Relaxed surfaces of Cd2Nb2O6F (Fd-3m)

Miller indices refer to the conventional cell with roughly a = 10.5 Å. A slab's termination, or an adsorbate's site, needn't be the most stable one. Unless it was free, the lattice is the bulk crystal's, which may come from another functional.

A (210) slab (20 Cd, 10 F, 20 Nb and 60 O atoms), relaxed in r2SCAN with the first 40 atoms held:
110
Lattice="10.4741 0 0 -5.237 11.7104 0 0 0 26.2285" pbc="T T F"
Nb 0 3.513 11.227
Cd 5.237 3.513 11.227
Nb -2.619 9.368 11.227
Cd 2.619 9.368 11.227
O -3.928 10.863 11.165
O -1.309 7.874 11.288
O 1.309 7.088 11.55
O 0.724 1.757 11.812
F 3.928 1.757 11.812
O 7.132 1.757 11.812
O 6.546 8.136 12.074
O 3.928 7.35 12.336
Nb 0 0 12.398
Cd 5.237 0 12.398
Cd -2.619 5.855 12.398
Nb 2.619 5.855 12.398
O 1.309 4.361 12.459
O -1.309 3.575 12.721
O -1.895 9.954 12.983
F 1.309 9.954 12.983
O 4.513 9.954 12.983
O 3.928 4.622 13.245
O 6.546 3.837 13.507
O 9.165 0.847 13.63
Cd 2.619 2.342 13.569
Nb 7.856 2.342 13.569
Cd 0 8.197 13.569
Nb 5.237 8.197 13.569
O 1.309 0.062 13.892
F -1.309 6.441 14.154
O 1.895 6.441 14.154
O 5.961 6.441 14.154
O 6.546 1.109 14.416
O 3.928 0.324 14.678
Cd 0 4.684 14.74
Nb 5.237 4.684 14.74
Nb -2.619 10.539 14.74
Cd 2.619 10.539 14.74
O -3.928 9.045 14.802
O 3.928 8.259 15.063
O 6.773 7.579 6.716
Cd 4.593 8.044 7.059
O 1.343 10.34 7.323
Cd 3.558 10.434 7.428
O -1.4 9.517 7.495
O 4.5 0.436 7.736
Cd -0.71 4.815 7.683
Cd -0.468 2.237 7.846
O 3.399 3.547 7.821
Nb -2.536 8.131 7.954
F 0.909 0.693 8.338
O 8.386 0.713 8.273
Nb 4.54 2.119 8.365
O 4.029 6.253 8.405
O -1.357 6.757 8.485
Nb 0.087 10.396 8.547
O 1.202 6.073 8.715
Nb 2.733 5.002 8.941
O 6.042 2.49 9.359
O -3.526 8.475 9.511
O 0.562 8.732 9.471
F 3.907 8.885 9.638
O 1.297 3.684 9.8
Cd 2.386 0.943 9.953
Nb 7.838 1.055 10.045
O 1.091 11.422 9.986
O 9.116 2.563 10.124
Nb 0.004 7.006 10.121
O -1.52 10.398 10.132
Cd 5.174 7.179 10.228
O 3.471 5.055 10.684
O -0.742 5.322 10.758
F 6.373 5.395 10.836
O 3.747 11.607 10.998
O 4.427 2.889 15.163
O 8.591 2.968 15.281
F 1.331 2.899 15.475
O -1.424 9.398 15.792
Nb 5.268 1.23 15.889
Cd -0.331 1.322 15.933
O 3.89 5.47 15.882
Cd -2.388 7.337 15.936
O 6.479 4.6 16.194
Nb 2.733 7.102 16.158
O 1.339 8.424 16.224
O 0.608 11.153 16.378
O -3.673 11.057 16.54
F 3.872 11.016 16.589
Cd 5.259 9.225 16.845
O -1.296 5.143 16.862
Cd 2.927 3.625 17.003
O 6.438 2.068 17.117
O 1.58 5.645 17.061
O 3.656 1.468 17.279
Nb 7.87 3.559 17.291
Nb 0.204 9.558 17.527
O 3.829 7.558 17.57
F 6.653 7.583 17.559
O 8.949 2.056 17.836
Nb -2.562 11.707 17.982
Cd 5.463 5.761 18.067
Nb -0.02 5.947 18.071
Cd 7.699 0.329 18.174
O -0.406 7.803 18.201
O -1.29 10.39 18.456
O 1.531 10.164 18.597
F 3.949 4.433 18.688
O 7.201 4.409 18.707
O 1.611 0.455 19.251
O 0.05 5.133 19.571

A (211) slab (20 Cd, 10 F, 20 Nb and 60 O atoms), relaxed in r2SCAN with the first 38 atoms held:
110
Lattice="7.4063 0 0 0 18.1417 0 0 0 25.4701" pbc="T T F"
O 1.852 0.418 11.075
O 1.852 14.024 11.075
O 4.117 1.93 11.427
O 6.992 1.93 11.427
O 4.117 6.465 11.427
O 6.992 6.465 11.427
Nb 0 0 11.666
Nb 3.703 0 11.666
Cd 0 9.071 11.666
Cd 3.703 9.071 11.666
O 0.414 11.677 11.905
O 3.289 11.677 11.905
O 0.414 16.212 11.905
O 3.289 16.212 11.905
O 5.555 4.118 12.257
O 5.555 17.724 12.257
F 1.852 3.78 12.735
Cd 1.852 6.047 12.735
Nb 5.555 6.047 12.735
F 1.852 8.315 12.735
Nb 1.852 15.118 12.735
Cd 5.555 15.118 12.735
O 5.555 7.977 13.213
O 5.555 12.512 13.213
O 0.414 0.418 13.565
O 3.289 0.418 13.565
O 0.414 14.024 13.565
O 3.289 14.024 13.565
Cd 0 3.024 13.804
Cd 3.703 3.024 13.804
Nb 0 12.094 13.804
Nb 3.703 12.094 13.804
O 4.117 5.629 14.043
O 6.992 5.629 14.043
O 4.117 10.165 14.043
O 6.992 10.165 14.043
O 1.852 11.677 14.395
O 1.852 16.212 14.395
O 2.313 9.856 6.998
O 5.758 17.697 7.077
Cd 3.361 2.993 7.533
O 7.062 9.272 7.484
Cd 2.497 0.422 7.72
O 3.401 5.147 7.794
O 0.766 6.697 7.794
Nb 1.182 8.503 8.072
Nb 2.891 11.2 8.162
F 1.99 16.525 8.151
Cd 5.215 8.792 8.439
Cd 5.768 14.415 8.363
O 4.64 11.053 8.581
O 2.303 12.929 8.581
Nb 5.625 0.179 8.688
F 1.368 2.344 8.736
O 5.538 2.064 8.865
O 3.193 7.922 8.859
O 5.583 6.603 9.051
Nb 3.564 6.033 9.363
Cd 3.338 15.361 9.386
Nb 7.365 6.111 9.554
O 1.899 10.571 9.625
O 7.04 12.743 9.582
O 4.131 17.629 9.698
O 6.911 4.289 9.763
O 0.547 8.176 9.813
O 7.027 17.746 9.78
O 4.042 4.094 10.009
O 1.844 5.678 10.198
Nb 1.233 12.411 10.354
Nb 5.555 3.127 10.556
Cd 1.983 2.852 10.669
F 5.582 9.751 10.662
Cd 5.178 12.037 10.747
F 5.021 14.266 10.863
F 5.021 15.97 14.607
Cd 5.178 0.057 14.723
F 5.582 2.343 14.808
Cd 1.983 9.242 14.801
Nb 5.555 8.968 14.914
Nb 1.233 17.825 15.116
O 1.844 6.417 15.272
O 4.042 8 15.461
O 0.547 3.919 15.658
O 6.911 7.805 15.707
O 7.027 12.49 15.69
O 1.899 1.523 15.845
O 4.131 12.607 15.772
Nb 7.365 5.983 15.916
O 7.04 17.493 15.888
Nb 3.564 6.061 16.107
Cd 3.338 14.875 16.084
O 5.583 5.491 16.419
O 3.193 4.172 16.611
O 5.538 10.03 16.605
F 1.368 9.75 16.734
Nb 5.625 11.915 16.782
O 4.64 1.041 16.889
O 2.303 17.307 16.889
Cd 5.215 3.302 17.031
Cd 5.768 15.822 17.107
Nb 2.891 0.895 17.308
F 1.99 13.711 17.319
Nb 1.182 3.591 17.398
O 0.766 5.398 17.676
O 3.401 6.947 17.676
Cd 2.497 11.673 17.75
Cd 3.361 9.101 17.937
O 7.062 2.822 17.986
O 5.758 12.54 18.393
O 2.313 2.238 18.472

A (210) slab (20 Cd, 10 F, 20 Nb and 60 O atoms), relaxed in r2SCAN with the first 42 atoms held:
110
Lattice="10.4741 0 0 -5.237 11.7104 0 0 0 26.2285" pbc="T T F"
Cd 0 1.171 10.965
Nb 5.237 1.171 10.965
O 3.928 5.532 11.026
Cd -2.619 7.026 10.965
Nb 2.619 7.026 10.965
O 6.546 4.746 11.288
O -3.342 11.125 11.55
O 0.724 11.125 11.55
F 3.928 11.125 11.55
O 1.309 5.794 11.812
Cd 2.619 3.513 12.136
Nb 7.856 3.513 12.136
O -1.309 5.008 12.074
Nb 0 9.368 12.136
Cd 5.237 9.368 12.136
O 6.546 2.018 12.198
O 3.928 1.233 12.459
O -0.724 7.612 12.721
O 3.342 7.612 12.721
F 6.546 7.612 12.721
O 9.165 2.28 12.983
O 1.309 1.495 13.245
Nb 2.619 0 13.307
Cd 7.856 0 13.307
Nb 0 5.855 13.307
Cd 5.237 5.855 13.307
O -1.309 10.216 13.369
O 1.309 9.43 13.63
O 0.724 4.099 13.892
F 3.928 4.099 13.892
O 7.132 4.099 13.892
O -3.928 10.478 14.154
O 3.928 9.692 14.416
Nb 0 2.342 14.478
Cd 5.237 2.342 14.478
O 1.309 6.703 14.54
Cd -2.619 8.197 14.478
Nb 2.619 8.197 14.478
O -1.309 5.917 14.802
O 3.342 0.586 15.063
F 6.546 0.586 15.063
O 9.75 0.586 15.063
O 1.532 5.348 6.454
Cd -0.711 5.712 6.949
O 5.206 9.736 7.15
O 3.825 7.322 7.253
Cd -1.069 8.286 7.487
Cd -0.647 11.627 7.472
Cd 4.598 2.49 7.558
O 8.677 1.107 7.65
Nb 2.731 5.856 7.67
F 0.582 9.859 7.957
O -2.212 10.099 7.986
Nb 4.608 11.253 8.125
O -1.182 3.899 8.156
O 3.902 4.47 8.175
O 6.472 3.684 8.446
Nb 5.056 8.339 8.48
Nb 8.012 2.57 8.678
O 5.758 6.427 9.145
O 0.77 0.042 9.172
O 1.745 6.179 9.231
F -1.212 6.579 9.451
O 6.581 1.277 9.551
Cd 2.245 10.488 9.58
O 3.888 0.203 9.844
Nb 5.297 4.744 9.805
O 6.451 8.937 9.76
Nb -2.61 10.437 9.818
O 3.765 8.085 9.893
Cd -0.042 4.789 9.991
O 8.732 2.699 10.436
O 4.545 2.951 10.412
F 1.187 3.022 10.544
O -1.433 9.257 10.679
O 1.316 8.495 10.96
O 3.844 6.964 15.432
O -1.269 3.213 15.628
Cd 2.612 5.013 15.581
Nb 5.202 10.54 15.755
O 1.321 2.342 15.873
Nb 7.973 4.801 15.885
O 6.556 6.043 15.939
O 5.982 8.734 16.016
O 1.711 8.831 16.1
Cd -0.258 10.867 16.124
F -1.344 8.749 16.31
O 4 2.743 16.561
O 6.832 3.267 16.706
O -4.016 11.486 16.825
Cd 8.029 0.991 16.937
Nb 2.594 1.252 17.052
O 3.893 10.518 17.091
Nb 5.277 7.258 17.239
F 1.304 5.226 17.292
O -1.518 5.245 17.423
Cd -0.231 6.941 17.526
O 1.434 11.087 17.645
Cd 0.114 3.386 17.723
Nb 5.252 3.63 17.73
Nb 2.204 9.355 17.789
O -1.659 11.455 17.756
O 4.786 5.473 17.89
Cd -2.901 9.687 17.891
O 3.779 8.136 17.99
F 9.143 2.011 18.41
O 1.893 2.162 18.417
O 6.604 7.846 18.35
O 0.872 8.376 18.602
O 5.334 2.829 19.237

A (331) slab (20 Cd, 10 F, 20 Nb and 60 O atoms), relaxed in r2SCAN with the first 44 atoms held:
110
Lattice="7.4063 0 0 3.7032 16.1417 0 0 0 26.7946" pbc="T T F"
O 5.555 12.598 11.326
Nb 1.852 3.823 11.492
Cd 5.555 3.823 11.492
Nb 3.703 11.894 11.492
Nb 7.406 11.894 11.492
O 9.258 11.19 11.658
O 3.289 2.644 12.196
O 7.82 2.644 12.196
O 5.555 8.641 12.259
F 1.852 8.071 12.393
O 3.289 13.498 12.591
O 7.82 13.498 12.591
Cd 3.703 6.796 12.694
Cd 7.406 6.796 12.694
Cd 5.555 14.867 12.694
Nb 9.258 14.867 12.694
O 4.117 0.095 12.797
O 6.992 0.095 12.797
F 5.555 5.522 12.994
O 1.852 4.952 13.129
O 4.117 10.949 13.192
O 6.992 10.949 13.192
O 5.555 2.403 13.729
Nb 3.703 1.699 13.895
Nb 7.406 1.699 13.895
Nb 5.555 9.77 13.895
Cd 9.258 9.77 13.895
O 1.852 0.995 14.061
O 4.117 8.591 14.599
O 6.992 8.591 14.599
O 9.258 14.588 14.662
F 5.555 14.018 14.796
O 3.289 3.303 14.994
O 7.82 3.303 14.994
Nb 1.852 4.673 15.097
Cd 5.555 4.673 15.097
Cd 3.703 12.743 15.097
Cd 7.406 12.743 15.097
O 3.289 6.042 15.199
O 7.82 6.042 15.199
F 9.258 11.469 15.397
O 5.555 10.899 15.532
O 4.117 0.755 15.595
O 6.992 0.755 15.595
O 7.652 2.428 7.152
O 4.367 6.726 7.465
O 9.568 12.836 7.465
F 5.608 12.758 7.65
Cd 5.96 3.515 7.913
O 7.881 4.908 7.897
O 3.251 4.158 8.003
Nb 1.802 2.845 8.052
Cd 3.729 11.385 8.096
O 2.652 1.225 8.21
F 9.139 10.155 8.314
Cd 7.216 11.305 8.293
Cd 5.614 14.922 8.299
O 7.798 14.987 8.404
O 5.382 10.002 8.458
O 10.901 15.26 8.622
Nb 9.383 14.039 8.819
Nb 3.843 5.947 8.902
O 1.964 6.828 9.233
Nb 7.631 6.05 9.279
O 6.788 7.727 9.345
O 5.603 5.074 9.433
O 7.967 12.723 9.849
F 5.589 2.112 9.882
O 1.246 2.859 9.85
O 3.234 12.786 9.897
Cd 3.944 0.519 9.966
Nb 5.463 9.003 10.113
O 4.295 7.452 10.236
Cd 9.282 9.024 10.211
Cd 7.294 0.635 10.365
O 3.913 10.13 10.563
O 7.066 10.124 10.568
F 5.635 15.83 10.693
O 3.225 4.872 10.796
O 9.248 15.207 10.76
O 7.763 5.256 11.022
O 9.214 8.232 16.067
Nb 9.217 15.826 16.235
O 5.515 6.947 16.274
Nb 7.263 7.595 16.318
Nb 3.588 7.671 16.294
O 7.881 14.222 16.782
F 5.345 3.627 16.911
O 3.627 14.073 17.003
O 1.941 4.427 17.105
O 4.122 9.306 17.301
Nb 5.538 10.488 17.385
Cd 0.797 1.428 17.503
Cd 3.418 2.459 17.514
O 6.804 9.134 17.497
O 7.168 11.735 17.764
O 5.687 0.017 18.001
O 7.749 6.64 17.998
O 3.338 6.771 18.049
Nb 7.658 13.369 18.392
Nb 1.859 5.695 18.476
O 4.528 11.766 18.494
Nb 3.893 13.559 18.711
O 6.025 13.889 19.054
O 9.439 13.195 19.175
Cd 5.345 1.945 19.362
Cd 9.221 9.438 19.736
Cd 7.804 2.972 20.002
O 1.713 4.762 20.008
F 3.887 14.961 19.98

A (311) slab (16 Cd, 8 F, 16 Nb and 48 O atoms), relaxed in r2SCAN with the first 34 atoms held:
88
Lattice="7.4063 0 0 -3.7032 12.282 0 0 0 27.672" pbc="T T F"
O 0.414 11.54 11.514
O 3.289 11.54 11.514
Cd 1.852 2.791 11.732
Nb 5.555 2.791 11.732
Cd 0 8.932 11.732
Cd 3.703 8.932 11.732
O -0.414 6.325 11.951
O 4.117 6.325 11.951
O 1.852 0.309 12.657
O -0.414 1.858 12.74
O 4.117 1.858 12.74
F 1.852 8.374 12.917
O 5.555 4.158 13.176
Nb 0 0 13.311
Nb 3.703 0 13.311
Nb -1.852 6.141 13.311
Cd 1.852 6.141 13.311
O -1.852 8.124 13.446
F 1.852 3.908 13.706
O -0.414 10.423 13.883
O 4.117 10.423 13.883
O 1.852 11.973 13.966
O -0.414 5.957 14.672
O 4.117 5.957 14.672
Cd 0 3.35 14.89
Cd 3.703 3.35 14.89
Nb -1.852 9.491 14.89
Cd 1.852 9.491 14.89
O 0.414 0.742 15.109
O 3.289 0.742 15.109
O 1.852 7.008 15.815
O -0.414 8.558 15.898
O 4.117 8.558 15.898
F 5.555 2.791 16.075
F 5.555 2.422 7.36
Cd -1.852 8.775 8.492
Cd -0.147 2.237 8.643
Cd 3.85 2.237 8.643
O 0.37 4.375 8.581
O 3.333 4.375 8.581
O 4.043 0.003 8.885
O 7.067 0.003 8.885
O 0.108 7.474 9.083
O 3.595 7.474 9.083
Cd -1.852 11.458 9.084
O 1.852 9.921 9.333
Nb 1.852 8.058 9.443
O 5.555 5.796 9.548
F 1.852 1.758 9.679
Nb -0.036 5.453 9.947
Nb 3.74 5.453 9.947
Nb 1.852 11.82 9.904
O 5.555 1.635 10.25
O 1.852 6.111 10.356
F -1.852 9.614 10.898
O -0.227 3.791 11.016
O 3.931 3.791 11.016
Cd 5.555 0.517 16.245
Nb 1.852 0.604 16.396
Nb 0.016 6.545 16.448
Nb 3.687 6.545 16.448
O -1.852 10.886 16.511
O 1.852 2.554 16.658
F 1.852 10.49 16.878
O -1.852 6.477 17.015
O 0.519 4.928 17.173
O 3.184 4.928 17.173
O 0.12 0.569 17.604
O 3.584 0.569 17.604
Cd -0.172 9.722 17.971
Cd 3.875 9.722 17.971
O 0.376 7.515 18.32
O 3.327 7.515 18.32
Nb 1.852 3.666 18.373
O 0.364 2.808 19.107
O 3.339 2.808 19.107
F -1.852 8.802 19.14
Cd 5.555 3.801 19.448
Cd -1.852 6.548 19.372
Nb 1.852 6.994 19.426
Nb 0.014 0.638 19.46
Nb 3.689 0.638 19.46
O 0.244 11.155 19.568
O 3.459 11.155 19.568
O 1.852 5.129 19.673
O 5.555 1.272 19.891
O 1.852 0.71 20.124
O 1.852 7.864 20.905
